Relaxed structures: Fm-3m NaCl(100) on I4/mcm AgAuF4(100)

4 cells of NaCl(100) on 1 of AgAuF4(100), with [001] along [010]; the film is strained by +1.3% and −2.7% in the plane and +0.5% along its normal. The learned potential PET-MAD placed the film on the substrate, for up to three pairs of terminations. DFT then relaxed up to 6 Å on each side of the interface, with the rest of the substrate held and the rest of the film rigid, and the same atoms of each slab alone.

The interface (16 Ag, 16 Au, 28 Cl, 64 F and 28 Na atoms), relaxed in r2SCAN+rVV10:
152
Lattice="5.6233 0 0 0 10.8029 0 0 0 53.76" pbc="T T F"
F 4.431 1.355 6.573
F 1.191 4.026 6.575
F 1.2 6.756 6.572
F 4.446 9.42 6.575
Ag 2.811 2.695 7.545
Au 0.156 5.396 7.466
Au 5.474 10.796 7.464
Ag 2.811 8.097 7.554
F 0.91 1.361 8.373
F 4.703 4.039 8.374
F 4.717 6.763 8.373
F 0.927 9.444 8.378
F 3.752 1.381 9.426
F 1.873 4.013 9.428
F 1.869 6.78 9.428
F 3.756 9.418 9.431
Ag 5.623 2.698 10.338
Ag 0.002 8.1 10.336
Au 2.776 0 10.394
Au 2.847 5.399 10.394
F 1.805 1.383 11.361
F 3.823 4.02 11.363
F 3.82 6.782 11.36
F 1.8 9.424 11.364
F 4.64 1.384 12.263
F 0.983 4.018 12.263
F 0.983 6.785 12.263
F 4.64 9.419 12.263
Au 0 0 13.246
Ag 2.812 2.701 13.246
Au 0 5.401 13.246
Ag 2.812 8.102 13.246
F 0.983 1.384 14.229
F 4.64 4.018 14.229
F 4.64 6.785 14.229
F 0.983 9.419 14.229
F 3.795 1.384 15.075
F 1.828 4.018 15.075
F 1.828 6.785 15.075
F 3.795 9.419 15.075
Au 2.812 0 16.058
Ag 0 2.701 16.058
Au 2.812 5.401 16.058
Ag 0 8.102 16.058
F 1.828 1.384 17.041
F 3.795 4.018 17.041
F 3.795 6.785 17.041
F 1.828 9.419 17.041
F 4.64 1.384 17.886
F 0.983 4.018 17.886
F 0.983 6.785 17.886
F 4.64 9.419 17.886
Au 0 0 18.869
Ag 2.812 2.701 18.869
Au 0 5.401 18.869
Ag 2.812 8.102 18.869
F 0.983 1.384 19.853
F 4.64 4.018 19.853
F 4.64 6.785 19.853
F 0.983 9.419 19.853
F 3.795 1.384 20.698
F 1.828 4.018 20.698
F 1.828 6.785 20.698
F 3.795 9.419 20.698
Au 2.812 0 21.681
Ag 0 2.701 21.681
Au 2.812 5.401 21.681
Ag 0 8.102 21.681
F 1.828 1.384 22.664
F 3.795 4.018 22.664
F 3.795 6.785 22.664
F 1.828 9.419 22.664
F 4.672 1.375 23.541
F 0.95 6.777 23.541
F 0.996 4.026 23.558
F 4.627 9.428 23.558
Ag 2.839 2.687 24.533
Au 5.618 5.389 24.525
Ag 2.783 8.088 24.532
Au 0.004 10.791 24.525
F 1.014 1.354 25.494
F 4.688 3.989 25.507
F 4.608 6.755 25.493
F 0.935 9.39 25.508
F 3.996 1.345 26.404
F 1.932 3.998 26.427
F 1.621 6.743 26.405
F 3.694 9.401 26.422
Au 2.825 0.093 27.328
Au 2.797 5.497 27.328
Ag 0.053 2.747 27.469
Ag 5.569 8.148 27.469
F 2.008 1.617 28.213
F 4.052 4.303 28.219
F 3.61 7.025 28.21
F 1.578 9.694 28.22
Na 2.805 2.625 30.193
Cl 5.591 2.591 30.16
Cl 0.026 7.993 30.16
Na 2.812 8.028 30.19
Na 5.254 5.291 30.317
Na 0.365 10.692 30.321
Cl 2.446 5.311 30.527
Cl 3.172 10.712 30.53
Cl 2.805 2.622 33.12
Na 5.617 2.62 33.111
Cl 5.505 5.321 33.141
Cl 2.81 8.024 33.12
Na 5.622 8.022 33.111
Cl 0.111 10.723 33.143
Na 2.701 5.324 33.196
Na 2.915 10.726 33.197
Na 2.808 2.624 35.937
Cl 5.62 2.624 35.937
Cl 2.808 5.324 35.937
Na 5.62 5.324 35.937
Na 2.808 8.025 35.937
Cl 5.62 8.025 35.937
Cl 2.808 10.726 35.937
Na 5.62 10.726 35.937
Cl 2.808 2.624 38.728
Na 5.62 2.624 38.728
Na 2.808 5.324 38.728
Cl 5.62 5.324 38.728
Cl 2.808 8.025 38.728
Na 5.62 8.025 38.728
Na 2.808 10.726 38.728
Cl 5.62 10.726 38.728
Na 2.808 2.624 41.52
Cl 5.62 2.624 41.52
Cl 2.808 5.324 41.52
Na 5.62 5.324 41.52
Na 2.808 8.025 41.52
Cl 5.62 8.025 41.52
Cl 2.808 10.726 41.52
Na 5.62 10.726 41.52
Na 0.01 2.63 44.328
Cl 2.811 2.626 44.296
Na 2.822 5.331 44.328
Cl 5.623 5.327 44.296
Na 0.01 8.031 44.328
Cl 2.811 8.027 44.296
Na 2.822 10.732 44.328
Cl 5.623 10.728 44.296
Na 2.814 2.626 47.044
Na 0.003 5.327 47.044
Na 2.814 8.027 47.044
Na 0.003 10.728 47.044
Cl 0.002 2.625 47.152
Cl 2.814 5.326 47.152
Cl 0.002 8.026 47.152
Cl 2.814 10.727 47.152

The strained slab of Fm-3m NaCl(100) alone (28 Cl and 28 Na atoms), relaxed in r2SCAN+rVV10:
56
Lattice="5.6233 0 0 0 10.8029 0 0 0 30.24" pbc="T T F"
Cl 0.003 2.648 6.701
Cl 2.814 5.348 6.7
Cl 5.622 8.049 6.7
Cl 2.811 10.75 6.7
Na 2.816 2.647 6.811
Na 0.007 5.35 6.811
Na 2.809 8.05 6.81
Na 0.002 10.747 6.811
Na 0.003 2.645 9.513
Na 2.81 5.344 9.512
Cl 5.621 5.345 9.55
Cl 2.804 8.046 9.548
Na 5.617 8.047 9.512
Na 2.8 10.749 9.509
Cl 5.616 10.748 9.55
Cl 2.81 2.645 9.551
Na 2.804 2.644 12.326
Cl 5.616 2.644 12.326
Cl 2.804 5.345 12.326
Na 5.616 5.345 12.326
Na 2.804 8.046 12.326
Cl 5.616 8.046 12.326
Cl 2.804 10.746 12.326
Na 5.616 10.746 12.326
Cl 2.804 2.644 15.117
Na 5.616 2.644 15.117
Na 2.804 5.345 15.117
Cl 5.616 5.345 15.117
Cl 2.804 8.046 15.117
Na 5.616 8.046 15.117
Na 2.804 10.746 15.117
Cl 5.616 10.746 15.117
Na 2.804 2.644 17.908
Cl 5.616 2.644 17.908
Cl 2.804 5.345 17.908
Na 5.616 5.345 17.908
Na 2.804 8.046 17.908
Cl 5.616 8.046 17.908
Cl 2.804 10.746 17.908
Na 5.616 10.746 17.908
Cl 2.807 2.647 20.685
Na 0.006 2.651 20.716
Cl 5.619 5.347 20.685
Na 2.818 5.351 20.716
Cl 2.807 8.048 20.685
Na 0.006 8.052 20.716
Cl 5.619 10.749 20.685
Na 2.818 10.753 20.716
Na 2.81 2.647 23.432
Na 5.622 5.347 23.432
Na 2.81 8.048 23.432
Na 5.622 10.749 23.432
Cl 5.621 2.645 23.541
Cl 2.81 5.346 23.541
Cl 5.621 8.047 23.541
Cl 2.81 10.748 23.541
